Relaxed structures: Fm-3m YH2(110) on Cc Cu2SnS3(010)

2 cells of YH2(110) on 1 of Cu2SnS3(010), with [1-12] along [100]; the film is strained by +4.3% and +3.9% in the plane and −1.5% along its normal. The learned potential PET-MAD placed the film on the substrate, for up to three pairs of terminations. DFT then relaxed up to 6 Å on each side of the interface, with the rest of the substrate held and the rest of the film rigid, and the same atoms of each slab alone.

The interface (16 Cu, 28 H, 24 S, 8 Sn and 14 Y atoms), relaxed in r2SCAN+rVV10:
90
Lattice="6.6126 0 0 2.2248 6.2501 0 0 0 48" pbc="T T F"
S 7.853 5.85 6.615
Cu 5.997 5.852 7.601
Sn 6.596 0.063 8.695
S 6.681 2.545 8.848
S 4.474 5.455 9.014
Cu 4.704 3.302 9.503
S 7.761 5.602 10.911
Cu 5.567 6.237 10.868
S 3.438 2.267 10.955
Sn 1.182 3.097 10.974
S 4.395 5.463 12.656
Cu 0.053 0.058 12.799
Cu 4.472 3.183 12.77
S 6.589 2.338 12.914
S 3.286 2.465 14.617
Sn 5.614 6.213 14.582
Cu 7.702 3.196 14.716
S 7.902 5.477 14.678
Cu 6.589 0.071 16.586
S 6.789 2.352 16.624
Sn 4.502 3.088 16.721
S 4.399 5.59 16.686
S 7.702 5.463 18.389
Cu 3.36 0.058 18.532
Cu 1.166 3.183 18.503
S 3.283 2.338 18.647
S 6.592 2.465 20.35
Sn 2.308 6.213 20.315
Cu 4.396 3.196 20.449
S 4.595 5.477 20.411
Cu 3.283 0.071 22.319
S 3.483 2.352 22.357
S 7.705 5.59 22.418
Sn 1.195 3.088 22.453
S 4.395 5.463 24.121
Cu 4.472 3.183 24.236
Cu 0.053 0.058 24.265
S 6.57 2.3 24.398
S 7.75 5.275 25.957
S 3.335 2.491 26.095
Sn 5.47 6.157 26.232
Cu 1.078 2.944 26.349
Sn 4.12 4.196 27.849
Cu 8.634 5.749 27.936
S 6.702 1.776 28.206
Cu 1.796 3.032 28.954
S 7.648 4.958 29.964
S 3.323 1.701 30.113
Y 5.626 3.192 30.322
Y 1.104 0.237 30.456
H 3.898 4.435 30.821
H 5.978 1.252 30.994
H 1.094 1.756 32.132
Y 2.461 3.433 32.148
Y 4.552 0.297 32.199
H 4.694 5.953 32.205
H 4.762 2.771 32.324
H 6.863 4.242 32.4
H 2.357 5.753 32.4
H 3.158 1.649 33.404
Y 1.418 0.435 33.982
H 5.768 1.148 34.011
H 3.58 4.282 34.01
H 1.323 2.796 34.117
Y 5.812 3.514 34.131
H 5.829 5.759 34.142
Y 4.679 0.39 35.874
H 2.494 1.184 35.874
H 4.673 2.723 35.876
Y 2.485 3.515 35.874
H 6.913 4.309 35.874
H 2.479 5.848 35.876
Y 1.372 0.39 37.666
H 5.785 1.175 37.682
H 1.381 2.736 37.682
Y 5.791 3.515 37.666
H 3.591 4.3 37.682
H 5.8 5.861 37.682
H 2.53 1.211 39.481
H 4.639 2.699 39.483
H 6.949 4.336 39.481
H 2.445 5.824 39.483
Y 4.681 0.389 39.558
Y 2.487 3.514 39.558
Y 1.38 0.387 41.079
Y 5.799 3.512 41.079
H 5.886 1.239 41.389
H 1.284 2.658 41.385
H 3.692 4.364 41.389
H 5.702 5.783 41.385

The strained slab of Fm-3m YH2(110) alone (28 H and 14 Y atoms), relaxed in r2SCAN+rVV10:
42
Lattice="6.6126 0 0 2.2248 6.2501 0 0 0 25.6" pbc="T T F"
H 5.89 1.247 7.329
H 1.318 2.683 7.33
H 3.696 4.372 7.329
H 5.737 5.809 7.33
Y 1.395 0.403 7.587
Y 5.814 3.528 7.587
Y 4.7 0.404 9.149
Y 2.506 3.529 9.149
H 2.555 1.227 9.189
H 4.652 2.707 9.189
H 6.974 4.352 9.189
H 2.458 5.832 9.189
Y 1.393 0.404 11.01
H 5.808 1.191 10.999
H 1.396 2.744 10.999
Y 5.812 3.53 11.01
H 3.615 4.316 10.999
H 5.815 5.869 10.999
Y 4.699 0.404 12.799
H 2.514 1.198 12.799
H 4.692 2.737 12.801
Y 2.505 3.529 12.799
H 6.932 4.323 12.799
H 2.498 5.862 12.801
Y 1.392 0.404 14.591
H 5.805 1.189 14.608
H 1.401 2.75 14.607
Y 5.811 3.529 14.591
H 3.611 4.314 14.608
H 5.82 5.875 14.607
H 2.55 1.225 16.406
H 4.659 2.713 16.408
H 6.968 4.35 16.406
H 2.465 5.838 16.408
Y 4.7 0.403 16.483
Y 2.507 3.529 16.483
Y 1.4 0.401 18.004
Y 5.819 3.526 18.004
H 5.906 1.253 18.314
H 1.303 2.672 18.31
H 3.712 4.378 18.314
H 5.722 5.797 18.31

The interface (16 Cu, 28 H, 24 S, 8 Sn and 14 Y atoms), relaxed in r2SCAN+rVV10:
90
Lattice="6.6126 0 0 2.2248 6.2501 0 0 0 48" pbc="T T F"
S 4.476 5.657 7.111
S 6.773 2.388 7.167
Cu 0.351 0.284 7.843
Sn 4.722 3.402 7.788
Cu 7.722 3.141 9.113
S 7.672 5.451 9.082
Cu 5.477 6.211 9.106
S 3.245 2.287 9.311
S 6.593 2.453 11.035
Sn 2.301 6.194 10.992
Cu 4.387 3.19 11.089
S 4.591 5.476 11.099
Cu 3.283 0.071 12.995
S 3.483 2.352 13.033
Sn 1.195 3.088 13.13
S 7.705 5.59 13.095
S 4.395 5.463 14.797
Cu 0.053 0.058 14.941
Cu 4.472 3.183 14.912
S 6.589 2.338 15.056
Sn 5.614 6.213 16.724
S 3.286 2.465 16.759
S 7.902 5.477 16.82
Cu 7.702 3.196 16.858
Cu 6.589 0.071 18.728
S 6.789 2.352 18.766
S 4.399 5.59 18.827
Sn 4.502 3.088 18.862
S 7.702 5.463 20.53
Cu 1.166 3.183 20.645
Cu 3.36 0.058 20.674
S 3.283 2.338 20.789
S 6.592 2.465 22.492
Sn 2.308 6.213 22.457
Cu 4.396 3.196 22.591
S 4.595 5.477 22.553
Cu 3.294 0.085 24.459
S 3.457 2.352 24.47
S 7.684 5.574 24.539
Sn 1.168 3.07 24.636
S 4.401 5.473 26.236
Cu 0.064 0.023 26.404
Cu 4.38 3.211 26.398
S 6.47 2.291 26.553
S 3.152 2.398 28.124
S 7.727 5.366 28.126
Sn 5.416 6.192 28.342
Cu 7.557 3.062 28.406
H 7.003 2.661 29.877
Y 4.825 3.383 29.947
Y 0.396 0.34 30.014
H 5.019 1.236 30.185
H 2.903 4.425 30.177
H 6.101 4.356 31.649
H 1.692 1.365 31.661
H 3.77 2.722 31.728
Y 1.564 3.522 31.707
H 4.028 5.507 31.673
H 8.149 5.849 31.735
Y 3.777 0.415 31.807
Y 0.566 0.433 33.479
H 4.966 1.22 33.513
H 7.121 2.748 33.525
Y 4.972 3.544 33.508
H 2.755 4.336 33.506
H 4.954 5.878 33.615
Y 3.855 0.427 35.307
H 1.669 1.221 35.307
H 3.848 2.76 35.309
Y 1.661 3.552 35.307
H 6.088 4.346 35.307
H 8.267 5.885 35.309
Y 0.548 0.427 37.099
H 4.961 1.212 37.116
H 7.17 2.773 37.115
Y 4.967 3.552 37.099
H 2.767 4.337 37.116
H 4.976 5.898 37.115
H 1.706 1.248 38.915
H 3.815 2.736 38.916
H 6.125 4.373 38.915
H 8.233 5.861 38.916
Y 3.857 0.426 38.992
Y 1.663 3.551 38.992
Y 0.556 0.424 40.513
Y 4.974 3.549 40.513
H 5.061 1.276 40.823
H 7.072 2.695 40.818
H 2.868 4.401 40.823
H 4.878 5.82 40.818
